Relaxed structures from a DFT study of Ta(NtBu)(NMe2)3 adsorbed on bare Cu(111)

They can include metastable forms and reference structures, such as a clean host or a free molecule. Learned potentials proposed many of the starting structures, and made any amorphous part.

A slab (C10Cu108H27N4Ta), relaxed in r2SCAN+rVV10 with the first 54 atoms held:
150
Lattice="13.0813 0 0 -6.5407 11.3288 0 0 0 30" pbc="T T F"
Cu 2.907 0 5
Cu 7.267 0 5
Cu 11.628 0 5
Cu 0.727 1.259 5
Cu 5.087 1.259 5
Cu 9.448 1.259 5
Cu -1.454 2.518 5
Cu 2.907 2.518 5
Cu 7.267 2.518 5
Cu 0.727 3.776 5
Cu 5.087 3.776 5
Cu 9.448 3.776 5
Cu -1.454 5.035 5
Cu 2.907 5.035 5
Cu 7.267 5.035 5
Cu -3.634 6.294 5
Cu 0.727 6.294 5
Cu 5.087 6.294 5
Cu -1.454 7.553 5
Cu 2.907 7.553 5
Cu 7.267 7.553 5
Cu -3.634 8.811 5
Cu 0.727 8.811 5
Cu 5.087 8.811 5
Cu -5.814 10.07 5
Cu -1.454 10.07 5
Cu 2.907 10.07 5
Cu 1.454 0 7.056
Cu 5.814 0 7.056
Cu 10.174 0 7.056
Cu -0.727 1.259 7.056
Cu 3.634 1.259 7.056
Cu 7.994 1.259 7.056
Cu 1.454 2.518 7.056
Cu 5.814 2.518 7.056
Cu 10.174 2.518 7.056
Cu -0.727 3.776 7.056
Cu 3.634 3.776 7.056
Cu 7.994 3.776 7.056
Cu -2.907 5.035 7.056
Cu 1.454 5.035 7.056
Cu 5.814 5.035 7.056
Cu -0.727 6.294 7.056
Cu 3.634 6.294 7.056
Cu 7.994 6.294 7.056
Cu -2.907 7.553 7.056
Cu 1.454 7.553 7.056
Cu 5.814 7.553 7.056
Cu -5.087 8.811 7.056
Cu -0.727 8.811 7.056
Cu 3.634 8.811 7.056
Cu -2.907 10.07 7.056
Cu 1.454 10.07 7.056
Cu 5.814 10.07 7.056
Cu 2.173 1.245 9.094
Cu 10.888 1.249 9.088
Cu 6.547 1.268 9.125
Cu -0.004 2.503 9.098
Cu 4.354 2.505 9.095
Cu 8.692 2.503 9.122
Cu 6.548 3.737 9.145
Cu 2.171 3.765 9.097
Cu 10.898 3.76 9.087
Cu -0.007 5.017 9.094
Cu 4.355 5.022 9.092
Cu 8.713 5.02 9.092
Cu -2.186 6.277 9.093
Cu 2.171 6.284 9.092
Cu 6.532 6.28 9.091
Cu -0.006 7.537 9.09
Cu 4.351 7.541 9.091
Cu 8.711 7.539 9.095
Cu -2.19 8.793 9.097
Cu 2.183 8.824 9.143
Cu 6.531 8.802 9.091
Cu -4.364 10.055 9.094
Cu -0.011 10.059 9.082
Cu 4.327 10.062 9.141
Cu -2.185 11.313 9.089
Cu 2.181 11.297 9.117
Cu 6.534 11.316 9.091
Cu 11.647 0.01 11.11
Cu 0.726 1.246 11.142
Cu 5.05 1.231 11.11
Cu 9.449 1.242 11.119
Cu 2.888 2.501 11.131
Cu 11.621 2.502 11.135
Cu 0.714 3.757 11.143
Cu 5.061 3.766 11.12
Cu 9.472 3.777 11.101
Cu -1.454 5.02 11.139
Cu 2.891 5.015 11.138
Cu 7.259 5.037 11.111
Cu 0.714 6.27 11.127
Cu 5.078 6.274 11.133
Cu 9.442 6.286 11.126
Cu -1.472 7.526 11.135
Cu 2.902 7.518 11.115
Cu 7.259 7.538 11.139
Cu -3.648 8.793 11.139
Cu 0.682 8.78 11.109
Cu 5.088 8.781 11.112
Cu -1.475 10.048 11.126
Cu 7.263 10.05 11.125
Cu -3.654 11.307 11.133
Cu 0.691 11.297 11.106
Cu 7.281 2.474 11.379
Cu 2.877 10.086 11.377
N 7.365 2.555 13.411
N 2.939 10.079 13.411
H 9.201 3.627 13.491
H 4.824 11.057 13.518
H 5.33 2.01 13.585
H 7.753 4.635 13.613
H 1.386 8.651 13.559
H 4.901 9.294 13.621
H -2.267 11.172 13.642
Ta 8.205 0.532 13.739
H 5.638 3.753 13.716
H 3.022 7.974 13.686
H -1.005 8.874 13.676
H 10.702 1.912 13.874
C 8.187 3.666 13.9
C 4.312 10.176 13.915
C 6.023 2.754 13.974
C 2.384 8.832 13.954
N 0.271 11.091 14.509
C -2.171 11.159 14.733
C -0.96 8.986 14.764
C 10.545 1.828 14.958
H 8.256 3.635 14.998
H 4.314 10.237 15.014
H 4.328 0.855 15.1
H 6.046 2.67 15.071
H -0.104 8.424 15.138
H 2.322 8.881 15.051
C -0.869 10.467 15.149
H -3.027 10.613 15.138
H -1.87 8.55 15.184
N 9.299 1.14 15.266
H 11.406 1.289 15.372
H 10.547 2.845 15.368
C 9.093 1.034 16.694
C -0.708 10.579 16.67
H 8.16 0.522 16.903
H 5.881 0.298 16.974
H 0.201 10.072 16.999
H 9.916 0.48 17.167
H 9.065 2.029 17.16
H -1.561 10.115 17.171

A slab (C10Cu108H27N4Ta), relaxed in r2SCAN+rVV10 with the first 54 atoms held:
150
Lattice="13.0813 0 0 -6.5407 11.3288 0 0 0 30" pbc="T T F"
Cu 2.907 0 5
Cu 7.267 0 5
Cu 11.628 0 5
Cu 0.727 1.259 5
Cu 5.087 1.259 5
Cu 9.448 1.259 5
Cu -1.454 2.518 5
Cu 2.907 2.518 5
Cu 7.267 2.518 5
Cu 0.727 3.776 5
Cu 5.087 3.776 5
Cu 9.448 3.776 5
Cu -1.454 5.035 5
Cu 2.907 5.035 5
Cu 7.267 5.035 5
Cu -3.634 6.294 5
Cu 0.727 6.294 5
Cu 5.087 6.294 5
Cu -1.454 7.553 5
Cu 2.907 7.553 5
Cu 7.267 7.553 5
Cu -3.634 8.811 5
Cu 0.727 8.811 5
Cu 5.087 8.811 5
Cu -5.814 10.07 5
Cu -1.454 10.07 5
Cu 2.907 10.07 5
Cu 1.454 0 7.056
Cu 5.814 0 7.056
Cu 10.174 0 7.056
Cu -0.727 1.259 7.056
Cu 3.634 1.259 7.056
Cu 7.994 1.259 7.056
Cu 1.454 2.518 7.056
Cu 5.814 2.518 7.056
Cu 10.174 2.518 7.056
Cu -0.727 3.776 7.056
Cu 3.634 3.776 7.056
Cu 7.994 3.776 7.056
Cu -2.907 5.035 7.056
Cu 1.454 5.035 7.056
Cu 5.814 5.035 7.056
Cu -0.727 6.294 7.056
Cu 3.634 6.294 7.056
Cu 7.994 6.294 7.056
Cu -2.907 7.553 7.056
Cu 1.454 7.553 7.056
Cu 5.814 7.553 7.056
Cu -5.087 8.811 7.056
Cu -0.727 8.811 7.056
Cu 3.634 8.811 7.056
Cu -2.907 10.07 7.056
Cu 1.454 10.07 7.056
Cu 5.814 10.07 7.056
Cu 2.171 1.242 9.096
Cu 6.534 1.244 9.095
Cu 10.893 1.225 9.097
Cu -0.004 2.505 9.074
Cu 4.354 2.503 9.095
Cu 8.713 2.502 9.078
Cu 2.17 3.765 9.097
Cu 6.534 3.761 9.095
Cu 10.894 3.784 9.1
Cu -0.03 5.012 9.146
Cu 4.357 5.024 9.096
Cu 8.711 5.024 9.095
Cu -2.172 6.249 9.148
Cu 2.172 6.277 9.092
Cu 6.531 6.284 9.095
Cu -0.007 7.536 9.094
Cu 4.352 7.544 9.094
Cu 8.717 7.54 9.092
Cu -2.188 8.791 9.096
Cu 2.177 8.795 9.091
Cu 6.532 8.799 9.093
Cu -4.37 10.058 9.091
Cu -0.008 10.052 9.096
Cu 4.369 10.086 9.148
Cu -2.182 11.311 9.096
Cu 2.17 11.311 9.095
Cu 6.51 11.323 9.144
Cu 11.609 2.498 11.045
Cu 5.08 1.233 11.135
Cu 0.737 1.272 11.14
Cu 9.403 1.259 11.11
Cu 2.923 2.498 11.126
Cu 7.238 2.497 11.14
Cu 0.737 3.724 11.144
Cu 9.402 3.737 11.108
Cu 5.079 3.762 11.134
Cu 2.901 5.018 11.125
Cu 7.245 5.017 11.131
Cu 0.734 6.284 11.118
Cu 5.074 6.277 11.141
Cu 9.418 6.281 11.116
Cu -1.457 7.534 11.126
Cu 2.902 7.535 11.138
Cu 7.254 7.532 11.135
Cu -3.638 8.79 11.135
Cu 0.715 8.791 11.136
Cu 5.081 8.789 11.124
Cu -1.464 10.047 11.142
Cu 2.879 10.043 11.116
Cu 7.275 10.041 11.115
Cu -3.639 11.306 11.123
Cu 0.706 11.307 11.134
Cu 11.622 0.036 11.372
Cu -1.46 4.96 11.377
N 11.636 0.287 13.404
N -1.465 4.703 13.409
H 9.513 0.262 13.544
H 2.631 1.205 13.543
H 9.492 4.697 13.534
H 2.617 3.833 13.56
H 0.57 5.259 13.581
H -5.943 11.084 13.551
Ta -1.168 2.497 13.697
H -2.846 6.292 13.693
H 3.74 10.009 13.707
H -0.578 6.588 13.828
H 6.008 9.74 13.805
H 9.028 2.482 13.901
C -2.728 5.228 13.946
C -0.396 5.52 14.01
C 6.179 10.81 13.989
C 3.844 11.075 13.954
N 0.448 2.502 14.422
C 2.556 1.267 14.635
C 2.541 3.758 14.65
H 2.094 0.351 15.003
H 3.569 1.328 15.037
C 1.754 2.505 15.048
C 9.243 2.483 14.978
H 2.068 4.663 15.029
H -2.748 5.134 15.041
H 3.83 11.176 15.048
H 3.555 3.704 15.054
H -0.351 5.36 15.097
H 6.236 10.966 15.077
N 10.675 2.488 15.24
H 8.768 1.593 15.407
H 8.761 3.369 15.408
C 1.574 2.495 16.572
C 10.944 2.485 16.662
H -1.067 2.479 16.845
H 1.03 1.603 16.889
H 1.027 3.381 16.9
H 10.499 1.603 17.142
H 2.551 2.493 17.061
H 10.508 3.371 17.145

A slab (C10Cu108H27N4Ta), relaxed in r2SCAN+rVV10 with the first 54 atoms held:
150
Lattice="13.0813 0 0 -6.5407 11.3288 0 0 0 30" pbc="T T F"
Cu 2.907 0 5
Cu 7.267 0 5
Cu 11.628 0 5
Cu 0.727 1.259 5
Cu 5.087 1.259 5
Cu 9.448 1.259 5
Cu -1.454 2.518 5
Cu 2.907 2.518 5
Cu 7.267 2.518 5
Cu 0.727 3.776 5
Cu 5.087 3.776 5
Cu 9.448 3.776 5
Cu -1.454 5.035 5
Cu 2.907 5.035 5
Cu 7.267 5.035 5
Cu -3.634 6.294 5
Cu 0.727 6.294 5
Cu 5.087 6.294 5
Cu -1.454 7.553 5
Cu 2.907 7.553 5
Cu 7.267 7.553 5
Cu -3.634 8.811 5
Cu 0.727 8.811 5
Cu 5.087 8.811 5
Cu -5.814 10.07 5
Cu -1.454 10.07 5
Cu 2.907 10.07 5
Cu 1.454 0 7.056
Cu 5.814 0 7.056
Cu 10.174 0 7.056
Cu -0.727 1.259 7.056
Cu 3.634 1.259 7.056
Cu 7.994 1.259 7.056
Cu 1.454 2.518 7.056
Cu 5.814 2.518 7.056
Cu 10.174 2.518 7.056
Cu -0.727 3.776 7.056
Cu 3.634 3.776 7.056
Cu 7.994 3.776 7.056
Cu -2.907 5.035 7.056
Cu 1.454 5.035 7.056
Cu 5.814 5.035 7.056
Cu -0.727 6.294 7.056
Cu 3.634 6.294 7.056
Cu 7.994 6.294 7.056
Cu -2.907 7.553 7.056
Cu 1.454 7.553 7.056
Cu 5.814 7.553 7.056
Cu -5.087 8.811 7.056
Cu -0.727 8.811 7.056
Cu 3.634 8.811 7.056
Cu -2.907 10.07 7.056
Cu 1.454 10.07 7.056
Cu 5.814 10.07 7.056
Cu 2.172 1.25 9.093
Cu 6.531 1.243 9.091
Cu 10.885 1.242 9.082
Cu -0.007 2.505 9.084
Cu 4.353 2.503 9.092
Cu 8.713 2.505 9.081
Cu -2.175 3.79 9.123
Cu 2.18 3.767 9.083
Cu 6.534 3.754 9.083
Cu -0.036 5.022 9.122
Cu 4.357 5.021 9.092
Cu 8.729 5.046 9.123
Cu 2.172 6.281 9.083
Cu 6.534 6.279 9.085
Cu -0.035 7.539 9.123
Cu 4.357 7.54 9.092
Cu 8.729 7.514 9.122
Cu -2.174 8.775 9.123
Cu 2.18 8.794 9.082
Cu 6.533 8.806 9.083
Cu -4.366 10.056 9.083
Cu -0.008 10.059 9.083
Cu 4.352 10.057 9.091
Cu -2.194 11.32 9.083
Cu 2.171 11.312 9.091
Cu 6.531 11.32 9.091
Cu -2.188 6.28 9.361
Cu 0.724 1.226 11.134
Cu 9.434 1.233 11.125
Cu 5.079 1.252 11.135
Cu 11.628 2.449 11.083
Cu 2.906 2.491 11.136
Cu 7.252 2.493 11.127
Cu 0.755 3.724 11.088
Cu 9.425 3.735 11.086
Cu 5.066 3.752 11.133
Cu 2.904 5.014 11.125
Cu 7.209 4.999 11.088
Cu 0.742 6.276 11.087
Cu 5.06 6.274 11.133
Cu 2.904 7.534 11.124
Cu 7.208 7.548 11.084
Cu -3.658 8.815 11.087
Cu 0.753 8.829 11.083
Cu 5.064 8.797 11.134
Cu -1.454 10.103 11.088
Cu 2.906 10.06 11.134
Cu 7.251 10.057 11.123
Cu -3.647 11.317 11.127
Cu 0.724 11.325 11.135
Cu 5.077 11.298 11.132
Cu -1.419 4.951 11.404
Cu 9.358 6.27 11.404
Cu -1.428 7.608 11.405
N -1.171 4.523 13.524
N 8.865 6.274 13.524
N -1.176 8.039 13.525
H 10.305 3.129 13.573
H 0.834 7.345 13.567
H -4.616 8.361 13.574
H -1.176 2.422 13.694
H 0.762 3.686 13.663
H 8.7 4.162 13.726
H 7.171 5.021 13.675
H 0.737 5.44 13.727
H 7.048 7.332 13.679
H 0.647 9.084 13.698
H -2.921 9.237 13.726
H -1.412 10.131 13.68
Ta -2.187 6.279 13.863
C -1.787 3.279 14.005
C 0.201 4.548 14.049
C 8.095 7.43 14
C 0.21 8.124 14.005
C 8.202 5.074 14.054
C -1.884 9.212 14.056
H -1.858 3.284 15.1
H 0.189 4.505 15.147
H 8.123 7.487 15.096
H 0.244 8.054 15.1
H 8.179 5.105 15.151
H -1.847 9.214 15.154
N -2.188 6.278 15.652
C -2.19 6.28 17.087
H 10.01 4.301 17.214
H -0.036 6.508 17.219
H -3.465 8.032 17.207
H -1.3 4.31 17.28
H 8.739 6.494 17.27
H -0.93 8.037 17.277
C -2.202 4.835 17.603
C -3.438 7.012 17.596
C -0.935 6.995 17.604
H -2.241 4.815 18.695
H -0.901 6.977 18.695
H -3.442 7.057 18.688

The free adsorbate (C10H27N4Ta), relaxed in r2SCAN+rVV10:
42
C10H27N4Ta
Ta 0.48 0.268 -0.176
C -2.301 -2.583 0.117
C -2.2 -1.21 0.793
C -3.419 -0.361 0.415
C -2.154 -1.391 2.315
N -1.005 -0.55 0.356
H -2.346 -2.466 -0.967
H -3.198 -3.113 0.447
H -1.428 -3.189 0.364
H -4.346 -0.849 0.726
H -3.451 -0.209 -0.666
H -3.363 0.616 0.899
H -2.059 -0.42 2.806
H -3.063 -1.876 2.677
H -1.297 -2.006 2.596
C 0.98 2.388 -2.205
N -0.019 1.827 -1.317
C -1.304 2.471 -1.483
H 0.675 2.305 -3.258
H 1.16 3.452 -1.993
H 1.937 1.865 -2.108
H -2.038 2.026 -0.814
H -1.671 2.37 -2.515
H -1.241 3.546 -1.264
C 2.468 1.941 1.289
N 1.487 0.884 1.434
C 1.334 0.482 2.816
H 2.547 2.27 0.248
H 3.467 1.615 1.613
H 2.197 2.825 1.885
H 0.589 -0.307 2.9
H 2.283 0.108 3.227
H 1.017 1.326 3.446
C 1.204 -2.294 -1.805
N 1.584 -1.025 -1.222
C 3 -0.761 -1.389
H 0.14 -2.472 -1.659
H 1.414 -2.313 -2.884
H 1.76 -3.126 -1.35
H 3.289 0.178 -0.905
H 3.612 -1.555 -0.939
H 3.277 -0.687 -2.451

A slab (C10Cu108H27N4Ta), relaxed in rev-vdW-DF2 with the first 54 atoms held:
150
Lattice="13.2553 0 0 -6.6277 11.4794 0 0 0 30.399" pbc="T T F"
Cu 2.946 0 5.066
Cu 7.364 0 5.066
Cu 11.783 0 5.066
Cu 0.737 1.276 5.066
Cu 5.155 1.276 5.066
Cu 9.574 1.276 5.066
Cu -1.473 2.551 5.066
Cu 2.946 2.551 5.066
Cu 7.364 2.551 5.066
Cu 0.737 3.826 5.066
Cu 5.155 3.826 5.066
Cu 9.574 3.826 5.066
Cu -1.473 5.102 5.066
Cu 2.946 5.102 5.066
Cu 7.364 5.102 5.066
Cu -3.682 6.378 5.066
Cu 0.737 6.378 5.066
Cu 5.155 6.378 5.066
Cu -1.473 7.654 5.066
Cu 2.946 7.654 5.066
Cu 7.364 7.654 5.066
Cu -3.682 8.928 5.066
Cu 0.737 8.928 5.066
Cu 5.155 8.928 5.066
Cu -5.891 10.204 5.066
Cu -1.473 10.204 5.066
Cu 2.946 10.204 5.066
Cu 1.473 0 7.15
Cu 5.891 0 7.15
Cu 10.309 0 7.15
Cu -0.737 1.276 7.15
Cu 3.682 1.276 7.15
Cu 8.1 1.276 7.15
Cu 1.473 2.551 7.15
Cu 5.891 2.551 7.15
Cu 10.309 2.551 7.15
Cu -0.737 3.826 7.15
Cu 3.682 3.826 7.15
Cu 8.1 3.826 7.15
Cu -2.946 5.102 7.15
Cu 1.473 5.102 7.15
Cu 5.891 5.102 7.15
Cu -0.737 6.378 7.15
Cu 3.682 6.378 7.15
Cu 8.1 6.378 7.15
Cu -2.946 7.654 7.15
Cu 1.473 7.654 7.15
Cu 5.891 7.654 7.15
Cu -5.155 8.928 7.15
Cu -0.737 8.928 7.15
Cu 3.682 8.928 7.15
Cu -2.946 10.204 7.15
Cu 1.473 10.204 7.15
Cu 5.891 10.204 7.15
Cu 2.199 1.258 9.213
Cu 6.632 1.278 9.247
Cu 11.027 1.264 9.207
Cu -0.008 2.533 9.218
Cu 4.409 2.534 9.212
Cu 8.802 2.531 9.245
Cu 2.198 3.812 9.216
Cu 11.041 3.807 9.205
Cu -0.01 5.082 9.215
Cu 4.41 5.087 9.21
Cu 8.826 5.083 9.21
Cu -2.218 6.357 9.213
Cu 2.197 6.364 9.21
Cu 6.615 6.36 9.209
Cu -0.008 7.634 9.208
Cu 4.406 7.637 9.208
Cu 8.824 7.635 9.215
Cu -2.221 8.906 9.216
Cu 6.616 8.915 9.209
Cu -4.426 10.184 9.213
Cu -0.011 10.191 9.202
Cu 2.207 11.444 9.245
Cu -2.218 11.459 9.205
Cu 6.619 11.463 9.207
Cu 6.633 3.78 9.263
Cu 2.212 8.941 9.264
Cu 4.381 10.193 9.259
Cu 11.798 0.005 11.247
Cu 9.59 3.82 11.247
Cu 5.109 1.237 11.252
Cu 0.731 1.257 11.291
Cu 9.565 1.258 11.28
Cu 2.921 2.528 11.28
Cu 11.769 2.531 11.285
Cu 0.719 3.801 11.293
Cu 5.123 3.811 11.26
Cu -1.479 5.08 11.291
Cu 2.925 5.077 11.287
Cu 7.35 5.094 11.255
Cu 0.72 6.35 11.278
Cu 5.14 6.352 11.283
Cu 9.562 6.36 11.277
Cu -1.495 7.621 11.282
Cu 2.936 7.615 11.26
Cu 7.35 7.631 11.289
Cu -3.7 8.902 11.288
Cu 0.692 8.892 11.257
Cu 5.149 8.892 11.254
Cu -1.499 10.175 11.271
Cu 7.354 10.177 11.274
Cu -3.708 11.449 11.282
Cu 0.698 11.438 11.268
Cu 7.364 2.494 11.547
Cu 2.917 10.22 11.554
N 7.395 2.542 13.602
N 3.009 10.262 13.612
H 5.37 1.912 13.746
H 9.192 3.696 13.702
H 4.866 11.319 13.681
H 7.692 4.645 13.813
H 1.514 8.762 13.779
H -0.93 8.96 13.809
H 5.011 9.549 13.806
Ta 8.299 0.532 13.927
H 5.608 3.679 13.873
H 3.188 8.157 13.915
H -2.28 11.22 13.872
H 10.751 2.008 14.06
C 6.032 2.69 14.143
C 8.168 3.688 14.105
C 4.388 10.418 14.098
C 2.509 8.994 14.174
N 0.296 11.19 14.701
C -0.889 9.041 14.908
C -2.152 11.194 14.967
C 10.597 1.92 15.152
H 6.043 2.615 15.249
H 8.223 3.659 15.212
H 4.4 10.491 15.204
H -0.021 8.476 15.271
H -1.799 8.575 15.314
H 2.447 9.055 15.28
C -0.823 10.516 15.341
H 4.425 0.741 15.353
H -2.993 10.623 15.391
N 9.374 1.184 15.463
H 11.485 1.411 15.57
H 10.562 2.945 15.564
C 9.165 1.081 16.896
C -0.638 10.582 16.867
H 8.248 0.524 17.108
H 6.007 0.147 17.212
H 0.3 10.091 17.165
H 10.016 0.566 17.382
H 9.087 2.085 17.356
H -1.472 10.068 17.369

A slab (C10Cu108H27N4Ta), relaxed in vdW-DF2 with the first 54 atoms held:
150
Lattice="13.7917 0 0 -6.8958 11.9439 0 0 0 31.629" pbc="T T F"
Cu 3.065 0 5.271
Cu 7.662 0 5.271
Cu 12.259 0 5.271
Cu 0.766 1.327 5.271
Cu 5.363 1.327 5.271
Cu 9.961 1.327 5.271
Cu -1.533 2.655 5.271
Cu 3.065 2.655 5.271
Cu 7.662 2.655 5.271
Cu 0.767 3.981 5.271
Cu 5.363 3.981 5.271
Cu 9.961 3.981 5.271
Cu -1.533 5.308 5.271
Cu 3.065 5.308 5.271
Cu 7.662 5.308 5.271
Cu -3.831 6.636 5.271
Cu 0.766 6.636 5.271
Cu 5.363 6.636 5.271
Cu -1.533 7.963 5.271
Cu 3.065 7.963 5.271
Cu 7.662 7.963 5.271
Cu -3.831 9.289 5.271
Cu 0.767 9.289 5.271
Cu 5.363 9.289 5.271
Cu -6.13 10.617 5.271
Cu -1.533 10.617 5.271
Cu 3.065 10.617 5.271
Cu 1.533 0 7.439
Cu 6.13 0 7.439
Cu 10.726 0 7.439
Cu -0.766 1.327 7.439
Cu 3.831 1.327 7.439
Cu 8.428 1.327 7.439
Cu 1.533 2.655 7.439
Cu 6.13 2.655 7.439
Cu 10.726 2.655 7.439
Cu -0.766 3.981 7.439
Cu 3.831 3.981 7.439
Cu 8.428 3.981 7.439
Cu -3.065 5.308 7.439
Cu 1.533 5.308 7.439
Cu 6.13 5.308 7.439
Cu -0.767 6.636 7.439
Cu 3.831 6.636 7.439
Cu 8.428 6.636 7.439
Cu -3.065 7.963 7.439
Cu 1.533 7.963 7.439
Cu 6.13 7.963 7.439
Cu -5.363 9.289 7.439
Cu -0.767 9.289 7.439
Cu 3.831 9.289 7.439
Cu -3.065 10.617 7.439
Cu 1.533 10.617 7.439
Cu 6.13 10.617 7.439
Cu 2.284 1.299 9.585
Cu 6.901 1.319 9.637
Cu 11.46 1.305 9.58
Cu -0.015 2.624 9.589
Cu 4.585 2.625 9.579
Cu 9.15 2.615 9.628
Cu 6.901 3.912 9.64
Cu 11.486 3.949 9.57
Cu 2.283 3.954 9.586
Cu -0.014 5.277 9.586
Cu 4.584 5.285 9.574
Cu 9.177 5.278 9.575
Cu -2.314 6.604 9.581
Cu 2.28 6.61 9.575
Cu 6.876 6.608 9.574
Cu -0.013 7.933 9.571
Cu 4.58 7.938 9.572
Cu 9.176 7.934 9.585
Cu -2.315 9.258 9.585
Cu 2.298 9.3 9.642
Cu 6.879 9.268 9.576
Cu -4.61 10.588 9.585
Cu -0.012 10.604 9.578
Cu 4.544 10.597 9.636
Cu -2.313 11.912 9.571
Cu 2.289 11.897 9.635
Cu 6.882 11.917 9.573
Cu 5.298 1.272 11.705
Cu 3.033 2.617 11.745
Cu 12.237 2.618 11.748
Cu 5.322 3.953 11.706
Cu 9.978 3.966 11.686
Cu 3.036 5.267 11.746
Cu 7.638 5.288 11.701
Cu 0.743 6.592 11.738
Cu 5.341 6.594 11.742
Cu 9.939 6.603 11.738
Cu -1.567 7.912 11.74
Cu 3.051 7.904 11.704
Cu 7.639 7.926 11.747
Cu 0.705 9.23 11.696
Cu 5.349 9.235 11.704
Cu -1.568 10.575 11.727
Cu 7.641 10.574 11.738
Cu 5.377 11.936 11.694
Cu 0.754 1.293 11.754
Cu 9.947 1.29 11.77
Cu 0.741 3.94 11.755
Cu -1.543 5.271 11.753
Cu -3.859 9.248 11.751
Cu -3.867 11.896 11.752
Cu 0.721 11.89 11.78
Cu 7.658 2.577 12.091
Cu 3.016 10.618 12.098
N 7.732 2.578 14.243
H 9.562 3.695 14.329
N 3.034 10.677 14.254
H 5.678 2.022 14.41
H 8.101 4.681 14.426
H 1.512 9.187 14.395
H -1.14 9.597 14.401
H 5.03 9.923 14.447
H 4.925 11.682 14.351
H 5.968 3.767 14.51
H 3.16 8.555 14.533
Ta 8.598 0.522 14.628
C 8.549 3.728 14.733
H 11.145 1.972 14.805
C 6.356 2.779 14.792
C 2.499 9.39 14.799
C 4.436 10.794 14.751
H -2.355 11.901 14.773
N 0.3 11.662 15.411
C -1.025 9.562 15.487
H -0.178 8.919 15.727
H 8.606 3.717 15.831
H 4.45 10.848 15.849
C -2.141 11.796 15.839
C 10.975 1.885 15.883
H 6.367 2.722 15.89
H -1.927 9.11 15.909
H 2.431 9.434 15.896
C -0.834 10.99 16.064
N 9.712 1.169 16.176
H 4.825 0.846 16.284
H 11.833 1.354 16.313
H 10.954 2.899 16.3
H -2.981 11.271 16.303
C 9.491 1.066 17.627
C -0.55 10.889 17.587
H 8.563 0.541 17.83
H 0.383 10.35 17.77
H -0.476 11.883 18.033
H 10.317 0.524 18.108
H 9.441 2.064 18.083
H -1.362 10.351 18.084

The free adsorbate (C10H27N4Ta), relaxed in rev-vdW-DF2:
42
C10H27N4Ta
Ta 0.488 0.268 -0.175
C -2.294 -2.604 0.129
C -2.207 -1.217 0.791
C -3.429 -0.376 0.383
C -2.184 -1.38 2.321
N -1.004 -0.555 0.362
H -2.323 -2.501 -0.966
H -3.202 -3.136 0.452
H -1.418 -3.21 0.399
H -4.365 -0.868 0.689
H -3.448 -0.236 -0.708
H -3.386 0.615 0.86
H -2.105 -0.397 2.808
H -3.101 -1.875 2.677
H -1.32 -1.989 2.626
C 0.965 2.404 -2.228
N -0.018 1.838 -1.318
C -1.308 2.492 -1.448
H 0.635 2.321 -3.283
H 1.145 3.477 -2.019
H 1.933 1.882 -2.15
H -2.033 2.047 -0.758
H -1.705 2.399 -2.48
H -1.232 3.574 -1.223
C 2.497 1.937 1.298
N 1.5 0.888 1.444
C 1.335 0.495 2.831
H 2.592 2.26 0.248
H 3.497 1.599 1.636
H 2.231 2.835 1.89
H 0.577 -0.292 2.919
H 2.285 0.111 3.253
H 1.021 1.353 3.46
C 1.208 -2.303 -1.81
N 1.597 -1.031 -1.23
C 3.017 -0.772 -1.407
H 0.137 -2.48 -1.661
H 1.416 -2.326 -2.898
H 1.767 -3.144 -1.352
H 3.315 0.178 -0.934
H 3.635 -1.57 -0.95
H 3.29 -0.712 -2.48

The free adsorbate (C10H27N4Ta), relaxed in vdW-DF2:
42
C10H27N4Ta
Ta 0.489 0.27 -0.176
C -2.324 -2.63 0.135
C -2.235 -1.233 0.806
C -3.47 -0.383 0.401
C -2.204 -1.399 2.349
N -1.022 -0.562 0.367
H -2.353 -2.527 -0.953
H -3.226 -3.159 0.456
H -1.454 -3.234 0.401
H -4.397 -0.871 0.713
H -3.497 -0.247 -0.683
H -3.422 0.602 0.871
H -2.128 -0.424 2.834
H -3.112 -1.894 2.705
H -1.342 -2.001 2.648
C 0.975 2.449 -2.267
N -0.012 1.866 -1.343
C -1.323 2.517 -1.481
H 0.65 2.351 -3.313
H 1.131 3.518 -2.063
H 1.944 1.949 -2.178
H -2.039 2.074 -0.793
H -1.713 2.412 -2.505
H -1.253 3.593 -1.264
C 2.529 1.975 1.338
N 1.524 0.906 1.462
C 1.35 0.497 2.865
H 2.642 2.293 0.298
H 3.514 1.641 1.695
H 2.244 2.861 1.924
H 0.604 -0.292 2.937
H 2.294 0.123 3.285
H 1.023 1.343 3.488
C 1.216 -2.324 -1.844
N 1.624 -1.042 -1.249
C 3.067 -0.804 -1.429
H 0.149 -2.482 -1.701
H 1.428 -2.342 -2.922
H 1.758 -3.165 -1.387
H 3.373 0.138 -0.967
H 3.664 -1.605 -0.967
H 3.335 -0.759 -2.494
